Relaxed crystal structures

HgNiAsO4 (P-1), relaxed in r2SCAN+U:
{"group": "P-1", "cell": {"a": 5.036, "b": 4.984, "c": 9.542, "alpha": 89.99, "beta": 102.1, "gamma": 120.01}, "sites": [["Ni", "2i", 0.3346, 0.6663, 0.001], ["As", "2i", 0.0963, 0.0481, 0.1818], ["O", "2i", 0.2121, 0.1077, 0.3656], ["O", "2i", 0.3916, 0.0359, 0.1265], ["O", "2i", 0.0641, 0.3561, 0.1251], ["O", "2i", 0.7437, 0.7082, 0.1329], ["Hg", "2i", 0.7102, 0.3565, 0.44]]}

Na2NiO2 (I4/mmm), relaxed in r2SCAN+U:
{"group": "I4/mmm", "cell": {"a": 3.383, "c": 12.141}, "sites": [["Ni", "2a", 0, 0, 0], ["Na", "4e", 0, 0, 0.334], ["O", "4e", 0, 0, 0.1406]]}

K2BaNiO3 (P4/mmm), relaxed in r2SCAN+U:
{"group": "P4/mmm", "cell": {"a": 3.899, "c": 9.141}, "sites": [["Ni", "1a", 0, 0, 0], ["O", "2g", 0, 0, 0.1857], ["Ba", "1b", 0, 0, 0.5], ["O", "1d", 0.5, 0.5, 0.5], ["K", "2h", 0.5, 0.5, 0.211]]}

K5Ni2O4F (I4/mmm), relaxed in r2SCAN+U:
{"group": "I4/mmm", "cell": {"a": 3.893, "c": 30.937}, "sites": [["K", "2a", 0, 0, 0], ["F", "2b", 0, 0, 0.5], ["O", "4e", 0, 0, 0.091], ["Ni", "4e", 0, 0, 0.1459], ["O", "4e", 0, 0, 0.2007], ["K", "4e", 0, 0, 0.2885], ["K", "4e", 0, 0, 0.4172]]}

K4HgNiO4 (I41/amd), relaxed in r2SCAN+U:
{"group": "I4_1/amd", "origin": 1, "cell": {"a": 5.501, "c": 26.935}, "sites": [["Ni", "4a", 0, 0, 0], ["Hg", "4b", 0, 0, 0.5], ["O", "8e", 0, 0, 0.063], ["K", "8e", 0, 0, 0.1671], ["K", "8e", 0, 0, 0.3307], ["O", "8e", 0, 0, 0.4269]]}

K5Ni2O4F (P4/ncc), relaxed in r2SCAN+U:
{"group": "P4/ncc", "origin": 2, "cell": {"a": 8.6, "c": 13.053}, "sites": [["K", "4c", 0.25, 0.25, 0.1358], ["F", "4c", 0.25, 0.25, 0.4345], ["K", "16g", 0.1436, 0.9576, 0.4176], ["Ni", "8f", 0.8938, 0.1062, 0.25], ["O", "16g", 0.9388, 0.1468, 0.1262]]}

K5Ni2O4F (P4/nmm), relaxed in r2SCAN+U:
{"group": "P4/nmm", "origin": 2, "cell": {"a": 3.887, "c": 30.985}, "sites": [["K", "2c", 0.25, 0.25, 0.0433], ["O", "2c", 0.25, 0.25, 0.1334], ["Ni", "2c", 0.25, 0.25, 0.1882], ["O", "2c", 0.25, 0.25, 0.243], ["K", "2c", 0.25, 0.25, 0.3307], ["K", "2c", 0.25, 0.25, 0.4615], ["O", "2c", 0.25, 0.25, 0.5491], ["Ni", "2c", 0.25, 0.25, 0.6039], ["O", "2c", 0.25, 0.25, 0.6587], ["K", "2c", 0.25, 0.25, 0.7463], ["K", "2c", 0.25, 0.25, 0.8756], ["F", "2c", 0.25, 0.25, 0.9588]]}
